Relaxed crystal structures

GdSb11As12Te36 (Cm), relaxed in r2SCAN+rVV10:
{"group": "Im", "cell": {"a": 14.763, "b": 12.466, "c": 20.747, "beta": 96.73}, "sites": [["Gd", "2a", 0.1931, 0, 0.0733], ["Sb", "4b", 0.1981, 0.3338, 0.07], ["Sb", "2a", 0.1976, 0, 0.5702], ["Sb", "4b", 0.1977, 0.333, 0.5711], ["Sb", "2a", 0.8022, 0, 0.9319], ["Sb", "4b", 0.8015, 0.3333, 0.9296], ["Sb", "2a", 0.8004, 0, 0.4285], ["Sb", "4b", 0.8005, 0.3349, 0.4301], ["As", "2a", 0.3799, 0, 0.2784], ["As", "4b", 0.3823, 0.3355, 0.2797], ["As", "2a", 0.3803, 0, 0.7784], ["As", "4b", 0.3794, 0.3334, 0.7774], ["As", "2a", 0.6228, 0, 0.7224], ["As", "4b", 0.6235, 0.3299, 0.7238], ["As", "2a", 0.6213, 0, 0.2229], ["As", "4b", 0.6203, 0.3334, 0.2216], ["Te", "2a", 0.031, 0, 0.1554], ["Te", "4b", 0.0335, 0.3338, 0.152], ["Te", "2a", 0.0324, 0, 0.6503], ["Te", "4b", 0.0323, 0.3336, 0.6507], ["Te", "2a", 0.9703, 0, 0.8502], ["Te", "4b", 0.968, 0.3347, 0.8491], ["Te", "2a", 0.967, 0, 0.349], ["Te", "4b", 0.9677, 0.3329, 0.3482], ["Te", "2a", 0.2208, 0, 0.3267], ["Te", "4b", 0.2214, 0.3344, 0.3259], ["Te", "2a", 0.2201, 0, 0.8251], ["Te", "4b", 0.2202, 0.3334, 0.8245], ["Te", "2a", 0.7811, 0, 0.6736], ["Te", "4b", 0.7804, 0.3336, 0.6741], ["Te", "2a", 0.7789, 0, 0.1736], ["Te", "4b", 0.7792, 0.3334, 0.1733], ["Te", "2a", 0.3806, 0, 0.0209], ["Te", "4b", 0.3804, 0.3329, 0.022], ["Te", "2a", 0.3805, 0, 0.5225], ["Te", "4b", 0.3809, 0.3332, 0.5237], ["Te", "2a", 0.6207, 0, 0.9765], ["Te", "4b", 0.6191, 0.3332, 0.9768], ["Te", "2a", 0.6192, 0, 0.4781], ["Te", "4b", 0.6178, 0.3297, 0.4757]]}

SbAsTe3 (C2/m), relaxed in HSE06+D3:
{"group": "C2/m", "cell": {"a": 14.163, "b": 4.074, "c": 10.008, "beta": 96.65}, "sites": [["Sb", "4i", 0.1962, 0, 0.1418], ["As", "4i", 0.3863, 0, 0.5511], ["Te", "4i", 0.0237, 0, 0.3001], ["Te", "4i", 0.2197, 0, 0.6478], ["Te", "4i", 0.3856, 0, 0.0507]]}

EuSb11As12Te35I (Cm), relaxed in r2SCAN+rVV10:
{"group": "Im", "cell": {"a": 14.788, "b": 12.478, "c": 20.853, "beta": 96.57}, "sites": [["Eu", "2a", 0.1875, 0, 0.0748], ["Sb", "4b", 0.1971, 0.332, 0.0706], ["Sb", "2a", 0.2017, 0, 0.5704], ["Sb", "4b", 0.2007, 0.3331, 0.5705], ["Sb", "2a", 0.8048, 0, 0.9306], ["Sb", "4b", 0.8031, 0.3328, 0.9292], ["Sb", "2a", 0.8037, 0, 0.4332], ["Sb", "4b", 0.7906, 0.3252, 0.4234], ["As", "2a", 0.3756, 0, 0.2771], ["As", "4b", 0.3806, 0.334, 0.2795], ["As", "2a", 0.3794, 0, 0.778], ["As", "4b", 0.3822, 0.3337, 0.7792], ["As", "2a", 0.6209, 0, 0.7216], ["As", "4b", 0.6211, 0.3307, 0.7252], ["As", "2a", 0.6096, 0, 0.2161], ["As", "4b", 0.6198, 0.3354, 0.2203], ["Te", "2a", 0.0251, 0, 0.1612], ["Te", "4b", 0.0329, 0.3336, 0.1522], ["Te", "2a", 0.0327, 0, 0.6503], ["Te", "4b", 0.0302, 0.3305, 0.6488], ["Te", "2a", 0.9699, 0, 0.8496], ["Te", "4b", 0.966, 0.3358, 0.8478], ["Te", "2a", 0.9679, 0, 0.3515], ["Te", "4b", 0.9673, 0.3334, 0.3476], ["Te", "2a", 0.2188, 0, 0.3285], ["Te", "4b", 0.2218, 0.3352, 0.3283], ["Te", "2a", 0.2176, 0, 0.8239], ["Te", "4b", 0.2227, 0.3339, 0.8274], ["Te", "2a", 0.7794, 0, 0.674], ["Te", "4b", 0.7795, 0.332, 0.6783], ["Te", "2a", 0.7738, 0, 0.177], ["Te", "4b", 0.7798, 0.3327, 0.1742], ["I", "2a", 0.3835, 0, 0.0253], ["Te", "4b", 0.379, 0.3307, 0.0214], ["Te", "2a", 0.3817, 0, 0.5223], ["Te", "4b", 0.382, 0.333, 0.5241], ["Te", "2a", 0.6237, 0, 0.9772], ["Te", "4b", 0.621, 0.333, 0.9788], ["Te", "2a", 0.6203, 0, 0.481], ["Te", "4b", 0.6144, 0.3232, 0.4722]]}

GdSb12As11Te36 (Cm), relaxed in r2SCAN+rVV10:
{"group": "Im", "cell": {"a": 14.748, "b": 12.474, "c": 20.687, "beta": 96.04}, "sites": [["Sb", "2a", 0.1984, 0, 0.0707], ["Sb", "4b", 0.1971, 0.3365, 0.0686], ["Sb", "2a", 0.1999, 0, 0.5681], ["Sb", "4b", 0.2016, 0.3324, 0.5679], ["Sb", "2a", 0.8045, 0, 0.9296], ["Sb", "4b", 0.8046, 0.3379, 0.9229], ["Sb", "2a", 0.8045, 0, 0.4276], ["Sb", "4b", 0.8043, 0.3337, 0.4305], ["Gd", "2a", 0.4114, 0, 0.2486], ["As", "4b", 0.3878, 0.336, 0.2794], ["As", "2a", 0.3803, 0, 0.7759], ["As", "4b", 0.3801, 0.3334, 0.7763], ["As", "2a", 0.6232, 0, 0.722], ["As", "4b", 0.6231, 0.3348, 0.7253], ["As", "2a", 0.6303, 0, 0.2269], ["As", "4b", 0.6226, 0.3364, 0.2256], ["Te", "2a", 0.0352, 0, 0.154], ["Te", "4b", 0.0349, 0.3317, 0.1536], ["Te", "2a", 0.0344, 0, 0.6534], ["Te", "4b", 0.0319, 0.3389, 0.6569], ["Te", "2a", 0.9716, 0, 0.8495], ["Te", "4b", 0.9757, 0.322, 0.8501], ["Te", "2a", 0.968, 0, 0.3476], ["Te", "4b", 0.9677, 0.3343, 0.3475], ["Te", "2a", 0.2347, 0, 0.3211], ["Te", "4b", 0.2251, 0.3348, 0.3257], ["Te", "2a", 0.2202, 0, 0.8245], ["Te", "4b", 0.2215, 0.3319, 0.8265], ["Te", "2a", 0.7803, 0, 0.6709], ["Te", "4b", 0.7807, 0.3301, 0.6733], ["Te", "2a", 0.7858, 0, 0.1737], ["Te", "4b", 0.7796, 0.3328, 0.1737], ["Te", "2a", 0.3834, 0, 0.0227], ["Te", "4b", 0.382, 0.3334, 0.0214], ["Te", "2a", 0.3821, 0, 0.5198], ["Te", "4b", 0.3805, 0.3317, 0.5226], ["Te", "2a", 0.622, 0, 0.9754], ["Te", "4b", 0.6219, 0.3331, 0.9762], ["Te", "2a", 0.6185, 0, 0.4759], ["Te", "4b", 0.6205, 0.3366, 0.4795]]}

GdSb12As10PTe36 (Cm), relaxed in r2SCAN+rVV10:
{"group": "Im", "cell": {"a": 14.73, "b": 12.471, "c": 20.705, "beta": 96.08}, "sites": [["Sb", "2a", 0.1984, 0, 0.0707], ["Sb", "4b", 0.1959, 0.3362, 0.0694], ["Sb", "2a", 0.1983, 0, 0.5684], ["Sb", "4b", 0.2005, 0.3326, 0.5674], ["Sb", "2a", 0.8035, 0, 0.9295], ["Sb", "4b", 0.8036, 0.3381, 0.9232], ["Sb", "2a", 0.8023, 0, 0.4278], ["Sb", "4b", 0.802, 0.3317, 0.4301], ["Gd", "2a", 0.4121, 0, 0.2497], ["As", "4b", 0.3867, 0.3358, 0.2799], ["As", "2a", 0.3788, 0, 0.7751], ["As", "4b", 0.3775, 0.3334, 0.7773], ["As", "2a", 0.6224, 0, 0.7225], ["As", "4b", 0.6208, 0.3356, 0.7254], ["P", "2a", 0.6194, 0, 0.2177], ["As", "4b", 0.6244, 0.3374, 0.2276], ["Te", "2a", 0.0325, 0, 0.1547], ["Te", "4b", 0.0336, 0.3315, 0.1539], ["Te", "2a", 0.0341, 0, 0.6552], ["Te", "4b", 0.0304, 0.344, 0.6566], ["Te", "2a", 0.9707, 0, 0.8499], ["Te", "4b", 0.9749, 0.3212, 0.8508], ["Te", "2a", 0.9661, 0, 0.3487], ["Te", "4b", 0.9659, 0.3343, 0.3474], ["Te", "2a", 0.2341, 0, 0.322], ["Te", "4b", 0.2239, 0.335, 0.3263], ["Te", "2a", 0.2169, 0, 0.8228], ["Te", "4b", 0.2193, 0.3328, 0.8276], ["Te", "2a", 0.7796, 0, 0.6713], ["Te", "4b", 0.7791, 0.3308, 0.6743], ["Te", "2a", 0.7761, 0, 0.1756], ["Te", "4b", 0.7795, 0.3325, 0.1741], ["Te", "2a", 0.3814, 0, 0.0228], ["Te", "4b", 0.3807, 0.3328, 0.0215], ["Te", "2a", 0.3808, 0, 0.5203], ["Te", "4b", 0.3793, 0.3321, 0.5235], ["Te", "2a", 0.6209, 0, 0.9752], ["Te", "4b", 0.6204, 0.3335, 0.9763], ["Te", "2a", 0.6166, 0, 0.4772], ["Te", "4b", 0.6189, 0.3363, 0.4802]]}

CmSb12As11Te36 (Cm), relaxed in r2SCAN+rVV10:
{"group": "Im", "cell": {"a": 14.761, "b": 12.479, "c": 20.69, "beta": 96.02}, "sites": [["Sb", "2a", 0.1984, 0, 0.0707], ["Sb", "4b", 0.1971, 0.3365, 0.0685], ["Sb", "2a", 0.2003, 0, 0.5682], ["Sb", "4b", 0.2021, 0.3323, 0.5681], ["Sb", "2a", 0.8044, 0, 0.9297], ["Sb", "4b", 0.8044, 0.3378, 0.923], ["Sb", "2a", 0.8043, 0, 0.4277], ["Sb", "4b", 0.8044, 0.3338, 0.4307], ["Cm", "2a", 0.4125, 0, 0.2485], ["As", "4b", 0.3877, 0.336, 0.2795], ["As", "2a", 0.3805, 0, 0.7761], ["As", "4b", 0.3804, 0.3334, 0.7766], ["As", "2a", 0.6232, 0, 0.7219], ["As", "4b", 0.623, 0.3346, 0.7251], ["As", "2a", 0.6308, 0, 0.2269], ["As", "4b", 0.6232, 0.3365, 0.2255], ["Te", "2a", 0.0352, 0, 0.1539], ["Te", "4b", 0.0349, 0.3318, 0.1535], ["Te", "2a", 0.035, 0, 0.6534], ["Te", "4b", 0.0328, 0.3381, 0.6567], ["Te", "2a", 0.9713, 0, 0.8494], ["Te", "4b", 0.9759, 0.3209, 0.8507], ["Te", "2a", 0.9681, 0, 0.3478], ["Te", "4b", 0.9678, 0.3342, 0.3477], ["Te", "2a", 0.2346, 0, 0.3211], ["Te", "4b", 0.225, 0.3348, 0.3257], ["Te", "2a", 0.2206, 0, 0.8246], ["Te", "4b", 0.2218, 0.3319, 0.8266], ["Te", "2a", 0.7801, 0, 0.6707], ["Te", "4b", 0.7802, 0.3297, 0.6729], ["Te", "2a", 0.786, 0, 0.1739], ["Te", "4b", 0.7802, 0.3329, 0.1738], ["Te", "2a", 0.3835, 0, 0.023], ["Te", "4b", 0.3819, 0.3335, 0.0215], ["Te", "2a", 0.3823, 0, 0.5196], ["Te", "4b", 0.3807, 0.3317, 0.5224], ["Te", "2a", 0.6222, 0, 0.9757], ["Te", "4b", 0.622, 0.3331, 0.9766], ["Te", "2a", 0.6185, 0, 0.4757], ["Te", "4b", 0.6207, 0.3367, 0.4795]]}
